Relaxed structures: F-43m CuI(110) on P41212 TeO2(101)

5 cells of CuI(110) on 3 of TeO2(101), with [1-11] along [1-1-1]; the film is strained by +3.5% and −1.9% in the plane and −0.9% along its normal. The learned potential PET-MAD placed the film on the substrate, for up to three pairs of terminations. DFT then relaxed up to 6 Å on each side of the interface, with the rest of the substrate held and the rest of the film rigid, and the same atoms of each slab alone.

The interface (45 Cu, 45 I, 120 O and 60 Te atoms), relaxed in r2SCAN+rVV10:
270
Lattice="4.7759 8.9761 0 -9.5518 8.9761 0 0 0 51.2" pbc="T T F"
O -5.683 9.208 6.554
O -0.908 9.208 6.554
O 3.868 9.208 6.554
Te -4.819 7.467 6.656
Te -0.043 7.467 6.656
Te -4.819 16.443 6.656
O -4.055 5.413 6.797
O 0.721 5.413 6.797
O -4.055 14.389 6.797
O -0.748 2.971 7.055
O -5.524 11.947 7.055
O -0.748 11.947 7.055
Te -6.876 10.672 7.385
Te -2.1 10.672 7.385
Te 2.676 10.672 7.385
O -6.179 6.709 7.734
O -1.404 6.709 7.734
O 3.372 6.709 7.734
O -8.517 8.15 8.143
O -3.741 8.15 8.143
O 1.035 8.15 8.143
Te -4.606 4.393 8.279
Te 0.17 4.393 8.279
Te -4.606 13.369 8.279
O -3.212 3.124 8.535
O 1.564 3.124 8.535
O -3.212 12.101 8.535
O -6.44 10.027 9.123
O -1.664 10.027 9.123
O 3.112 10.027 9.123
O -3.155 5.573 9.427
O 1.621 5.573 9.427
Te -7.28 7.318 9.417
Te -2.504 7.318 9.417
Te 2.272 7.318 9.417
O -3.155 14.549 9.427
Te -0.091 1.395 10.566
Te -4.866 10.371 10.566
Te -0.091 10.371 10.566
O -4.117 7.744 10.727
O 0.658 7.744 10.727
O -4.117 16.72 10.727
O -0.646 3.183 10.778
O -5.422 12.16 10.778
O -0.646 12.16 10.778
O -5.924 5.796 11.285
O -1.148 5.796 11.285
O -5.924 14.772 11.285
Te -2.279 4.29 11.588
Te -7.055 13.266 11.588
Te -2.279 13.266 11.588
O -6.008 9.484 11.791
O -1.233 9.484 11.791
O 3.543 9.484 11.791
O -8.396 10.836 12.21
O -3.62 10.836 12.21
O 1.155 10.836 12.21
Te -4.667 7.053 12.414
Te 0.109 7.053 12.414
Te -4.667 16.029 12.414
O -3.543 5.567 12.701
O 1.233 5.567 12.701
O -3.543 14.544 12.701
O -7.82 8.14 13.224
O -3.044 8.14 13.224
O 1.731 8.14 13.224
O -1.731 3.693 13.289
O -6.507 12.669 13.289
O -1.731 12.669 13.289
Te -7.273 9.933 13.425
Te -2.497 9.933 13.425
Te 2.279 9.933 13.425
Te -0.109 3.952 14.62
Te -4.885 12.928 14.62
Te -0.109 12.928 14.62
O -5.432 5.744 14.821
O -0.656 5.744 14.821
O -8.895 10.191 14.756
O -4.119 10.191 14.756
O 0.656 10.191 14.756
O -5.432 14.72 14.821
O -5.931 8.317 15.344
O -1.155 8.317 15.344
O 3.62 8.317 15.344
Te -7.055 6.831 15.631
Te -2.279 6.831 15.631
Te 2.497 6.831 15.631
O -1.233 3.049 15.834
O -6.008 12.025 15.834
O -1.233 12.025 15.834
O -3.62 4.401 16.254
O 1.155 4.401 16.254
O -3.62 13.377 16.254
Te 0.109 0.618 16.457
Te -4.667 9.594 16.457
Te 0.109 9.594 16.457
O -8.319 8.109 16.744
O -3.543 8.109 16.744
O 1.233 8.109 16.744
O -6.507 6.234 17.333
O -1.731 6.234 17.333
O 3.044 6.234 17.333
O -7.82 10.681 17.268
O -3.045 10.681 17.268
O 1.731 10.681 17.268
Te -2.497 3.498 17.468
Te -7.273 12.474 17.468
Te -2.497 12.474 17.468
Te -4.885 6.493 18.664
Te -0.109 6.493 18.664
Te -4.885 15.469 18.664
O 0.656 3.756 18.799
O -4.119 12.732 18.799
O 0.656 12.732 18.799
O -5.432 8.285 18.865
O -0.656 8.285 18.865
O 4.119 8.285 18.865
O -1.155 1.882 19.388
O -5.931 10.858 19.388
O -1.155 10.858 19.388
Te -7.055 9.372 19.675
Te -2.279 9.372 19.675
Te 2.497 9.372 19.675
O -1.233 5.59 19.878
O -6.008 14.566 19.878
O -1.233 14.566 19.878
O -3.62 6.942 20.298
O 1.155 6.942 20.298
O -3.62 15.918 20.298
Te 0.135 3.142 20.524
Te -4.677 12.142 20.511
Te 0.11 12.151 20.517
O -8.296 10.62 20.794
O -3.554 10.649 20.824
O 1.235 10.648 20.808
O -3.03 4.27 21.312
O -6.502 8.694 21.345
O -1.731 8.677 21.342
O -3.059 13.253 21.299
O 1.724 4.268 21.372
O 3.04 8.721 21.381
Te -2.479 6.06 21.507
Te 2.28 6.059 21.524
Te -2.465 15.027 21.504
O -0.833 10.863 22.586
Te -4.92 9.088 22.685
Te -0.132 9.122 22.655
O -0.596 1.819 22.791
Te 4.633 9.002 22.805
O -4.053 6.364 22.902
O 0.706 6.497 22.915
O -5.689 10.753 22.94
O -3.989 15.287 23.083
O -0.738 4.272 23.496
O -0.992 13.323 23.49
Te -2.154 3.022 23.712
Te -2.263 11.941 23.686
O -5.631 13.313 23.655
O -6.069 7.983 23.787
O -1.379 8.305 23.886
O 3.336 8.316 24.099
Te -7.067 12.129 24.091
O 0.958 9.872 24.253
O -3.854 9.557 24.432
O -8.454 9.414 24.46
Te -4.474 5.717 24.631
Te 0.111 5.846 24.6
O -3.103 4.444 24.823
Te -4.456 14.592 24.777
O 1.614 4.791 25.026
O -1.69 10.988 25.196
O -3.228 13.183 25.154
O -1.69 2.089 25.281
Te -7.042 8.591 25.41
O -3.234 7.083 25.505
Te -2.445 8.854 25.461
Te 2.187 9.139 25.493
O 0.998 7.52 25.581
O -2.929 15.835 25.616
O -6.536 11.437 25.713
Cu -2.389 12.207 26.906
Cu 0.47 7.249 27.586
Cu -6.59 11.538 27.645
I 0.025 12.324 27.683
I -0.937 5.08 27.839
I 3.055 6.72 27.864
I -4.063 10.546 27.855
I -8.049 9.181 28.265
Cu -3.372 5.311 28.455
Cu 4.132 8.319 29.534
I -0.461 8.707 29.64
Cu -3.001 9.297 29.845
I -3.245 14.086 29.789
I -4.4 7.076 29.908
Cu -7.054 7.464 29.934
Cu 0.556 11.092 29.884
I -7.11 12.502 29.948
I -1.622 1.728 29.957
Cu -0.114 3.883 29.985
Cu -5.683 14.779 30.136
Cu -3.573 5.669 31.935
Cu 0.182 7.531 31.884
Cu 4.098 9.273 31.91
I -0.998 5.224 32.025
I -3.792 10.564 31.994
Cu -6.349 11.06 31.971
I -0.049 12.373 32.026
Cu -2.601 12.88 31.96
I 2.779 7.037 32.093
I -7.664 8.819 32.081
I -1.434 1.594 34.093
Cu -0.176 3.86 34.094
I -4.299 6.979 34.093
Cu -6.862 7.45 34.094
I -0.478 8.775 34.093
Cu -3.042 9.246 34.094
Cu 0.779 11.041 34.094
I -7.165 12.365 34.093
I -3.344 14.16 34.093
Cu -5.907 14.631 34.094
I -0.956 5.184 36.191
Cu -3.519 5.655 36.191
I 2.865 6.979 36.191
Cu 0.301 7.45 36.191
I -7.642 8.775 36.191
Cu 4.122 9.246 36.191
I -3.822 10.57 36.191
Cu -6.385 11.041 36.191
I -0.001 12.365 36.191
Cu -2.564 12.836 36.191
I -1.434 1.594 38.288
Cu -0.176 3.86 38.289
I -4.299 6.979 38.288
Cu -6.862 7.45 38.289
I -0.478 8.775 38.288
Cu -3.042 9.246 38.289
Cu 0.779 11.041 38.289
I -7.165 12.365 38.288
I -3.344 14.16 38.288
Cu -5.907 14.631 38.289
I -1.005 5.262 40.302
I 2.816 7.058 40.302
I -7.691 8.853 40.302
I -3.87 10.648 40.302
I -0.05 12.443 40.302
Cu -3.567 5.702 40.558
Cu 0.254 7.497 40.558
Cu 4.074 9.292 40.558
Cu -6.433 11.088 40.558
Cu -2.612 12.883 40.558
I -1.46 1.859 42.438
I -4.326 7.245 42.438
I -0.505 9.04 42.438
I -7.191 12.63 42.438
I -3.371 14.425 42.438
Cu -0.158 4.249 42.555
Cu -6.844 7.839 42.555
Cu -3.023 9.634 42.555
Cu 0.797 11.429 42.555
Cu -5.889 15.02 42.555
Cu -3.468 4.97 43.31
Cu 0.353 6.765 43.31
Cu 4.173 8.56 43.31
Cu -6.334 10.356 43.31
Cu -2.513 12.151 43.31
I -1.264 5.277 44.602
I 2.557 7.072 44.602
I -7.95 8.868 44.602
I -4.129 10.663 44.602
I -0.309 12.458 44.602

The strained slab of F-43m CuI(110) alone (45 Cu and 45 I atoms), relaxed in r2SCAN+rVV10:
90
Lattice="4.7759 8.9761 0 -9.5518 8.9761 0 0 0 30.24" pbc="T T F"
I -1.286 5.246 6.721
I 2.537 7.038 6.718
I -7.971 8.834 6.714
I -4.148 10.633 6.711
I -0.324 12.431 6.718
Cu -3.499 4.955 8.017
Cu 0.317 6.758 7.995
Cu 4.142 8.545 8.005
Cu -6.368 10.347 7.987
Cu -2.546 12.143 7.987
Cu -0.135 4.243 8.758
Cu -6.825 7.835 8.756
Cu -3.005 9.629 8.753
Cu 0.818 11.421 8.759
Cu -5.865 15.011 8.757
I -1.449 1.85 8.878
I -4.316 7.24 8.873
I -0.496 9.033 8.877
I -7.18 12.622 8.878
I -3.358 14.416 8.877
Cu -3.579 5.681 10.749
Cu 0.242 7.475 10.753
Cu 4.062 9.27 10.757
Cu -6.443 11.065 10.758
Cu -2.624 12.861 10.759
I -1.02 5.245 11.006
I 2.801 7.039 11.004
I -7.706 8.835 11.005
I -3.884 10.63 11.004
I -0.065 12.426 11.006
I -1.458 1.573 13.02
Cu -0.201 3.839 13.021
I -4.324 6.958 13.02
Cu -6.887 7.43 13.021
I -0.503 8.754 13.02
Cu -3.067 9.225 13.021
Cu 0.754 11.02 13.021
I -7.189 12.344 13.02
I -3.369 14.139 13.02
Cu -5.932 14.611 13.021
I -0.981 5.163 15.118
Cu -3.544 5.634 15.119
I 2.84 6.958 15.118
Cu 0.277 7.43 15.119
I -7.667 8.754 15.118
Cu 4.097 9.225 15.119
I -3.846 10.549 15.118
Cu -6.41 11.02 15.119
I -0.026 12.344 15.118
Cu -2.589 12.815 15.119
I -1.458 1.573 17.216
Cu -0.201 3.839 17.217
I -4.324 6.958 17.216
Cu -6.887 7.43 17.217
I -0.503 8.754 17.216
Cu -3.067 9.225 17.217
Cu 0.754 11.02 17.217
I -7.189 12.344 17.216
I -3.369 14.139 17.216
Cu -5.932 14.611 17.217
I -1.03 5.241 19.229
I 2.791 7.037 19.229
I -7.716 8.832 19.229
I -3.895 10.627 19.229
I -0.074 12.422 19.229
Cu -3.592 5.681 19.485
Cu 0.229 7.476 19.485
Cu 4.05 9.271 19.485
Cu -6.457 11.067 19.485
Cu -2.636 12.862 19.485
I -1.485 1.838 21.365
I -4.35 7.224 21.365
I -0.53 9.019 21.365
I -7.216 12.609 21.365
I -3.395 14.404 21.365
Cu -0.183 4.228 21.483
Cu -6.869 7.818 21.483
Cu -3.048 9.613 21.483
Cu 0.773 11.409 21.483
Cu -5.914 14.999 21.483
Cu -3.493 4.949 22.237
Cu 0.328 6.744 22.237
Cu 4.149 8.54 22.237
Cu -6.358 10.335 22.237
Cu -2.538 12.13 22.237
I -1.289 5.256 23.53
I 2.532 7.051 23.53
I -7.975 8.847 23.53
I -4.154 10.642 23.53
I -0.334 12.437 23.53
